Relaxed structures from a DFT study of an O vacancy near the interface of Hf0.5Zr0.5O2/SiO2 on Si(001)

They can include metastable forms and reference structures, such as a clean host or a free molecule. Learned potentials proposed many of the starting structures, and made any amorphous part.

A periodic cell (H8Hf34O259Si244Zr32, charge +1, net moment 1 μB), relaxed in HSE06:
577
Lattice="10.8885 10.8885 0 -10.8885 10.8885 0 1.0861 -0.355 38.0228" pbc="T T T"
O -8.038 13.605 0.141
O 2.851 13.604 0.146
O -2.563 8.1 0.202
O -2.566 18.987 0.21
Si -1.426 9.258 0.271
Si -6.861 14.727 0.291
Si 4.026 14.729 0.293
Si -1.428 20.144 0.275
Si 1.592 1.72 0.417
Si 2.008 7.049 0.386
Si -6.782 9.384 0.435
Si 4.107 9.382 0.435
Si 1.594 12.607 0.424
Si 2.009 17.938 0.387
Si -3.68 6.962 0.504
Si -3.683 17.849 0.51
Si -1.71 3.568 0.623
Si -3.386 12.669 0.566
Si 7.507 12.681 0.589
Si -1.714 14.45 0.616
Si 0.245 8.143 1.554
Si -8.062 10.937 1.625
Si 2.829 10.936 1.628
Si 0.244 19.03 1.556
Si 3.027 5.451 1.722
Si -5.251 8.184 1.75
Si -2.41 10.897 1.716
Si 8.48 10.896 1.722
Si -5.217 13.657 1.658
Si 5.669 13.664 1.667
Si 3.026 16.341 1.725
Si -2.575 5.379 1.81
Si 5.636 8.185 1.754
Si -2.575 16.262 1.809
Si 0.103 2.755 1.856
Si 0.1 13.643 1.856
Si -1.099 6.789 3.003
Si -9.36 9.53 3.005
Si 1.529 9.529 3.005
Si -6.618 12.261 2.982
Si 4.27 12.262 2.986
Si -1.1 17.674 3.003
Si 1.56 4.151 3.072
Si -6.545 6.793 3.13
Si 4.342 6.792 3.131
Si -3.855 9.563 3.051
Si 7.033 9.564 3.054
Si 1.557 15.039 3.072
Si -1.104 1.286 3.194
Si -3.965 4.103 3.164
Si -1.107 12.174 3.192
Si -3.966 14.984 3.159
Si -2.539 2.703 4.439
Si 0.215 5.484 4.444
Si -7.975 8.186 4.388
Si -2.482 8.161 4.375
Si 2.913 8.185 4.389
Si -5.258 10.91 4.386
Si 5.63 10.911 4.389
Si -7.959 13.624 4.381
Si -2.54 13.589 4.438
Si 2.928 13.624 4.382
Si 0.214 16.371 4.446
Si -2.482 19.047 4.375
Si -5.244 5.463 4.541
Si -10.631 10.832 4.5
Si 0.256 10.833 4.498
Si -5.244 16.348 4.538
Si -1.156 4.088 5.774
Si 4.252 4.077 5.806
Si -3.83 6.833 5.807
Si 1.569 6.841 5.783
Si -6.602 9.54 5.763
Si -1.151 9.494 5.798
Si 4.286 9.539 5.763
Si -3.907 12.247 5.782
Si 6.983 12.248 5.782
Si -9.281 12.257 5.79
Si 1.605 12.257 5.79
Si -1.157 14.975 5.774
Si 4.252 14.966 5.806
Si -3.831 17.718 5.805
Si 1.57 17.73 5.782
Si -1.151 20.381 5.798
Si 0.215 2.727 7.133
Si 2.912 5.47 7.138
Si -5.225 8.19 7.14
Si 5.663 8.188 7.138
Si -2.524 10.884 7.116
Si 8.364 10.883 7.115
Si -5.249 13.615 7.142
Si 0.214 13.615 7.134
Si 5.639 13.616 7.142
Si 2.911 16.359 7.138
Si -2.494 5.447 7.166
Si 0.208 8.156 7.167
Si -7.935 10.904 7.162
Si 2.953 10.904 7.162
Si -2.494 16.334 7.166
Si 0.209 19.044 7.167
Si -1.171 1.361 8.475
Si -3.887 4.081 8.498
Si 1.562 4.114 8.492
Si -6.592 6.809 8.491
Si -1.143 6.806 8.539
Si 4.296 6.809 8.492
Si -9.315 9.528 8.499
Si -3.86 9.546 8.504
Si 1.573 9.528 8.5
Si 7.029 9.545 8.503
Si -1.171 12.25 8.476
Si -6.573 12.266 8.527
Si 4.315 12.266 8.525
Si -3.888 14.969 8.499
Si 1.561 15.003 8.492
Si -1.143 17.694 8.538
Si 2.955 2.785 9.84
Si 0.171 10.87 9.829
Si 11.06 10.869 9.829
Si 2.955 13.673 9.839
Si -5.238 5.447 9.862
Si 0.214 5.443 9.888
Si 5.65 5.447 9.862
Si -7.934 8.182 9.86
Si -2.519 8.178 9.88
Si 2.955 8.182 9.86
Si 8.369 8.178 9.88
Si -5.191 10.913 9.874
Si 5.697 10.913 9.872
Si -2.537 13.597 9.857
Si 8.352 13.596 9.855
Si 0.213 16.331 9.889
Si 1.564 1.379 11.074
Si 1.563 12.269 11.074
Si -1.199 4.085 11.197
Si -3.899 6.818 11.22
Si 1.59 6.823 11.22
Si 6.99 6.818 11.22
Si -6.53 9.533 11.201
Si 4.358 9.536 11.201
Si -1.201 14.975 11.199
Si 1.589 17.712 11.22
Si 4.319 4.108 11.273
Si -1.179 9.541 11.265
Si 9.709 9.541 11.265
Si -3.858 12.25 11.29
Si 7.03 12.249 11.288
Si 4.318 14.996 11.272
Si 0.179 2.656 12.434
Si -7.918 10.975 12.402
Si 2.97 10.977 12.404
Si 0.177 13.545 12.435
Si -2.547 5.466 12.572
Si 2.97 5.521 12.609
Si -5.203 8.181 12.636
Si 0.225 8.179 12.579
Si 5.686 8.184 12.635
Si -2.548 16.356 12.575
Si 2.97 16.409 12.609
Si 0.224 19.066 12.579
Si -2.552 10.854 12.7
Si 8.336 10.854 12.699
Si -5.207 13.623 12.66
Si 5.681 13.623 12.658
Si 1.536 4.047 13.707
Si -9.217 9.608 13.747
Si 1.671 9.61 13.749
Si 1.534 14.937 13.707
Si -1.155 6.821 13.925
Si -6.606 12.206 13.926
Si -1.099 12.216 13.932
Si 4.282 12.209 13.928
Si 9.79 12.216 13.93
Si -1.156 17.712 13.93
Si -3.874 15.018 14.028
Si 7.017 15.017 14.025
Si -6.631 6.925 14.057
Si 4.257 6.928 14.054
Si -3.879 9.483 14.15
Si 7.01 9.484 14.151
Si 2.629 2.524 15.066
Si 0.048 5.185 15.061
Si 2.627 13.417 15.068
Si 0.048 16.075 15.063
Si 0.569 0.194 15.165
Si -2.158 2.977 15.187
Si -7.603 8.784 15.22
Si 3.287 8.787 15.219
Si -5.785 10.408 15.229
Si 5.104 10.411 15.228
Si 0.57 11.084 15.167
Si -2.159 13.866 15.189
Si -5.024 5.774 15.321
Si 5.861 5.778 15.321
Si -2.639 7.852 15.463
Si 8.247 7.854 15.47
O 1.569 1.404 15.605
O 1.57 12.295 15.607
O -1.044 4.092 15.672
O -1.044 14.981 15.671
O -3.816 6.772 15.775
O 7.071 6.773 15.777
H 0.831 5.812 16.149
H 0.831 16.699 16.152
O 3.059 3.33 16.412
O 3.053 14.229 16.412
O -2.712 13.107 16.529
O 8.175 13.106 16.526
O 0.335 10.27 16.575
H -5.506 10.836 16.63
H 5.383 10.837 16.63
O 0.332 21.156 16.572
O 5.133 5.419 16.736
O 2.513 8.677 16.696
O 5.148 16.295 16.74
O 2.509 19.562 16.695
O -1.964 8.112 16.952
O -1.971 19.003 16.96
Si 1.308 9.385 17.541
Si 1.304 20.272 17.539
O -4.405 14.46 17.933
Si 2.594 3.401 17.955
O -0.837 5.947 18.007
Si -3.016 13.638 18.022
Si 7.874 13.624 18.024
Si 2.592 14.294 17.957
O 6.478 14.436 17.952
O -0.841 16.84 18.011
O 1.076 4.008 18.08
Si 5.318 4.667 18.141
O 1.077 14.904 18.091
Si 5.322 15.544 18.145
Si -1.082 7.537 18.193
O 0.355 8.273 18.228
Si -1.087 18.43 18.202
O 0.351 19.165 18.231
O -1.66 3.512 18.508
O -1.657 14.403 18.508
O 3.829 4.223 18.638
Si -0.376 4.523 18.639
O -8.231 12.815 18.589
O 2.66 12.816 18.581
O 3.83 15.113 18.641
Si -0.378 15.418 18.647
O -8.906 10.28 18.707
O 1.984 10.28 18.712
O -3.402 12.43 18.999
O 7.508 12.407 18.996
O -4.948 5.577 19.331
O 5.93 5.589 19.328
Si -8.825 11.668 19.534
Si 2.064 11.673 19.532
O -1.85 7.781 19.634
O -1.85 18.675 19.647
O 0.557 1.266 19.918
O 0.556 12.163 19.906
O -4.235 10.131 20.006
O 6.657 10.117 20.013
O -0.156 4.754 20.22
O -0.164 15.655 20.227
Si -3.358 11.482 20.288
Si 7.534 11.469 20.293
O -1.771 11.166 20.5
O 9.118 11.156 20.524
Si -4.512 5.22 20.845
Si -4.517 16.116 20.842
O -7.957 11.513 20.887
O 2.925 11.529 20.889
Si -0.493 1.044 21.097
Si -0.495 11.939 21.081
O -3.067 15.482 21.134
O -3.059 4.604 21.161
Si -1.673 8.021 21.228
Si -1.676 18.915 21.242
Hf -4.882 8.837 21.318
Hf 6.002 8.828 21.327
O -4.546 6.693 21.549
O 6.355 6.702 21.539
O -5.608 15.084 21.492
O 5.299 15.073 21.507
O -0.514 8.987 21.624
O -0.501 19.861 21.639
O 3.257 5.796 21.724
O -3.823 12.148 21.676
O 7.057 12.144 21.673
O 3.289 16.689 21.747
Zr -1.136 4.501 21.837
Zr -1.158 15.396 21.838
O -0.841 2.434 21.933
O -0.846 13.327 21.92
O -6.712 8.275 21.993
O 4.157 8.273 21.966
O -3.027 8.584 22.035
O -1.54 6.619 22.087
O 7.863 8.6 22.052
O -1.553 17.511 22.103
O 2.847 3.188 22.218
Si 3.889 4.404 22.247
O 1.563 7.734 22.197
O 2.865 14.091 22.244
O 1.582 18.61 22.222
Si 3.916 15.296 22.274
O 0.173 0.309 22.383
Si 3.023 7.22 22.432
O 0.17 11.205 22.369
Si 3.045 18.108 22.457
O -5.419 10.272 22.631
O 5.436 10.282 22.624
Hf -7.761 11.967 22.793
Hf 3.127 11.969 22.798
O 0.406 4.838 23.206
Zr 0.694 9.259 23.161
O 0.403 15.711 23.2
Zr 0.71 20.145 23.173
Zr -3.295 6.643 23.336
O -8.28 10.007 23.327
O 2.592 10.008 23.324
Zr -3.3 17.554 23.369
Hf -4.296 11.781 23.567
Hf 6.579 11.775 23.563
O -6.008 12.828 23.611
O 4.879 12.835 23.623
O 1.594 1.855 23.78
O 1.595 12.752 23.775
O 3.84 4.625 23.905
O -4.399 5.043 23.925
O 3.876 15.525 23.931
O -4.42 15.939 23.881
Hf -0.445 1.571 23.987
O -2.019 4.897 23.984
Hf -0.445 12.489 23.962
O -2.474 12.909 24.045
O 8.414 12.886 24.049
O -2.029 15.799 23.986
O 3.336 7.227 24.103
O 5.876 7.638 24.115
O 3.368 18.121 24.128
Hf 1.85 3.854 24.233
O -4.971 7.621 24.163
Zr -6.426 9.233 24.184
Zr 4.441 9.224 24.167
Hf 1.86 14.757 24.233
O 0.572 7.833 24.718
O 0.595 18.747 24.735
Zr -0.467 6.028 24.815
O -2.146 7.478 24.8
O -0.257 10.683 24.781
O 10.637 10.658 24.801
Zr -0.455 16.943 24.794
O -2.162 18.359 24.84
O 6.229 10.195 24.946
Hf 5.036 5.953 25.048
O -4.64 10.197 24.956
O -7.169 11.233 25.15
O 3.698 11.25 25.149
Zr -3.376 14.545 25.078
Zr 7.537 14.518 25.084
Hf 5.065 16.848 25.082
O 0.105 3.093 25.313
O 0.123 13.996 25.309
O 1.361 5.49 25.546
O 1.398 16.4 25.521
O -4.312 12.612 25.571
O 6.571 12.613 25.576
Zr -6.348 13.106 25.77
Zr 4.532 13.085 25.785
O 2.707 3.033 25.956
O 2.719 13.934 25.964
O -5.306 14.941 25.988
O 5.618 14.949 26.034
Hf 2.137 7.34 26.069
O -7.169 8.794 26.101
O 3.665 8.801 26.08
Hf 2.164 18.235 26.082
O 6.696 6.302 26.387
O -4.125 6.299 26.521
O 3.75 6.074 26.575
O -2.249 9.805 26.571
O 8.629 9.763 26.588
O 3.786 16.96 26.603
O -1.189 6.028 26.713
O -1.1 16.914 26.67
Hf 8.307 7.596 26.846
Hf -2.589 7.671 26.761
Hf -0.348 10.532 26.823
Hf 10.54 10.452 26.849
Zr 6.836 10.65 26.81
Zr -4.069 10.685 26.827
O 1.467 0.792 26.927
O 1.193 9.122 26.949
O 1.468 11.701 26.927
O 1.281 20.027 26.949
O -2.881 3.761 26.99
Zr -7.856 10.489 26.987
Zr 3.015 10.485 26.988
O -2.905 14.674 26.98
O -0.949 1.481 27.126
O -0.943 12.426 27.121
Hf 0.936 2.726 27.214
Hf 0.929 13.651 27.212
O -6.154 11.798 27.405
O 4.716 11.758 27.406
O -4.342 8.831 27.625
O 6.513 8.834 27.636
Zr 6.442 15.703 27.95
Zr -4.399 15.842 27.954
O 1.861 6.894 28.102
O 1.93 17.8 28.134
O -0.921 18.826 28.118
O 7.276 12.034 28.25
O -3.602 12.069 28.24
O -0.489 3.931 28.264
O -1.131 7.844 28.26
O -0.493 14.847 28.272
O 2.245 3.776 28.394
O 2.234 14.698 28.405
Hf -2.012 13.444 28.471
Hf 8.881 13.395 28.472
O 4.888 14.489 28.496
O -5.979 14.571 28.514
Zr 3.334 5.494 28.566
Zr 3.353 16.386 28.586
O -2.875 17.092 28.609
Hf -0.942 16.778 28.838
Hf -0.909 5.834 28.86
O -5.603 6.356 28.933
O 5.188 6.423 28.916
O -0.319 10.328 28.914
O 10.618 10.35 28.939
Zr 0.759 8.517 29.047
O -8.116 9.727 28.973
O 2.739 9.697 28.951
Zr 0.821 19.42 29.071
Zr 5.59 12.708 29.297
Zr -5.278 12.811 29.268
O 0.906 1.878 29.438
O 0.909 12.765 29.428
Hf -5.116 8.331 29.451
Hf 5.764 8.342 29.468
O -3.595 14.382 29.489
O 7.288 14.38 29.478
O -5.458 10.461 29.701
O 5.384 10.485 29.728
O -7.143 12.399 29.956
O 3.704 12.375 29.956
O 0.217 6.896 30.185
O 0.189 17.827 30.199
Hf 2.354 2.964 30.282
O -1.633 12.777 30.343
Hf 2.348 13.856 30.282
O 2.908 5.093 30.45
O -3.504 8.098 30.423
O 9.246 12.785 30.358
O 7.364 8.215 30.467
O 2.935 15.985 30.464
Hf -7.244 10.375 30.598
Hf 3.568 10.351 30.601
Zr -0.028 11.385 30.645
Zr 10.89 11.378 30.674
O -1.354 4.697 30.805
O -1.35 15.565 30.822
O 0.873 9.35 30.943
O -6.458 8.47 30.963
O 4.41 8.487 30.976
O 0.866 20.254 30.983
O -5.056 13.423 31.325
O 5.828 13.386 31.327
Zr -2.978 14.148 31.501
Zr 7.905 14.131 31.503
O 1.969 0.856 31.673
O 1.039 3.7 31.71
O 1.945 11.73 31.677
O 1.048 14.588 31.715
Si -0.319 4.516 32.031
Si -3.159 8.379 31.985
Si 7.709 8.414 32.029
Si -0.316 15.395 32.04
O 3.483 3.369 32.156
O -3.812 4.941 32.172
O -1.694 7.839 32.241
Hf 0.293 7.866 32.24
O 3.485 14.25 32.15
O -3.809 15.841 32.183
Hf 0.266 18.751 32.241
O 2.403 7.211 32.342
O -3.397 9.938 32.313
O 2.399 18.098 32.34
O -1.721 18.739 32.278
O 7.472 9.962 32.4
O -1.011 11.006 32.358
O 9.874 11.02 32.374
Zr 2.51 5.182 32.56
Si -6.068 13.492 32.602
Si 4.812 13.474 32.605
Zr 2.509 16.068 32.566
O 0.338 5.819 32.703
O -3.099 12.581 32.683
O 7.791 12.596 32.717
O 0.339 16.701 32.709
O -4.355 7.598 32.841
O -7.664 9.841 32.757
O 3.187 9.832 32.768
O 6.505 7.609 32.859
O 4.739 5.964 33.047
Hf -6.829 7.953 33.04
Hf 4.067 7.958 33.047
Si -2.494 11.124 32.984
Si 8.404 11.142 33.024
O -6.619 12 32.954
O 4.247 11.99 32.965
O 4.749 16.855 33.05
O -1.127 3.605 33.138
Si -8.132 11.363 33.067
Si 2.733 11.357 33.074
O -1.116 14.479 33.148
Si -4.496 5.955 33.195
Si 6.384 5.959 33.203
O -5.464 14.202 33.935
O 5.418 14.191 33.933
O 0.289 8.724 34.016
O 0.288 19.606 34.023
O 1.934 0.776 34.384
O 1.916 11.666 34.393
O 2.441 5.236 34.507
O 2.451 16.121 34.512
O -3.69 5.845 34.602
O -2.677 10.935 34.6
O 8.25 10.961 34.64
O -3.703 16.74 34.612
Si -0.901 3.437 34.806
Si -0.903 14.312 34.812
O 3.421 7.643 34.898
O 3.419 18.532 34.895
O 0.622 2.875 35.141
O 0.623 13.766 35.157
O -1.623 7.461 35.329
O -2.089 13.359 35.302
O 8.794 13.394 35.318
O -1.621 18.336 35.338
O 3.482 2.532 35.406
O -1.249 4.908 35.361
O 3.48 13.415 35.411
O -1.271 15.776 35.372
Si 1.956 1.943 35.524
Si 2.452 6.487 35.536
Si -0.137 8.148 35.456
Si 1.953 12.83 35.534
Si -5.782 13.679 35.465
Si 5.104 13.678 35.469
Si 2.455 17.375 35.538
Si -0.137 19.028 35.461
Si -2.393 6.058 35.57
Si -3.085 12.115 35.632
O -4.692 12.458 35.595
O 6.201 12.464 35.604
Si -2.402 16.94 35.579
Si 7.811 12.141 35.655
O 0.944 7.003 35.807
O 0.945 17.883 35.812
O -0.086 9.225 36.694
O -5.455 14.681 36.706
O 5.429 14.684 36.707
O -0.086 20.106 36.699
O 1.871 1.257 36.985
O 2.875 5.918 36.992
O 1.872 12.14 36.993
O 2.881 16.807 36.994
O -3.009 5.992 37.066
O -2.732 11.676 37.132
O -3.018 16.879 37.075
H -5.052 9.601 37.245
H 5.839 9.599 37.246
O 8.159 11.701 37.153
H -0.158 3.628 37.307
H -0.154 14.519 37.306
O -6.781 7.9 37.982
O 4.109 7.898 37.98
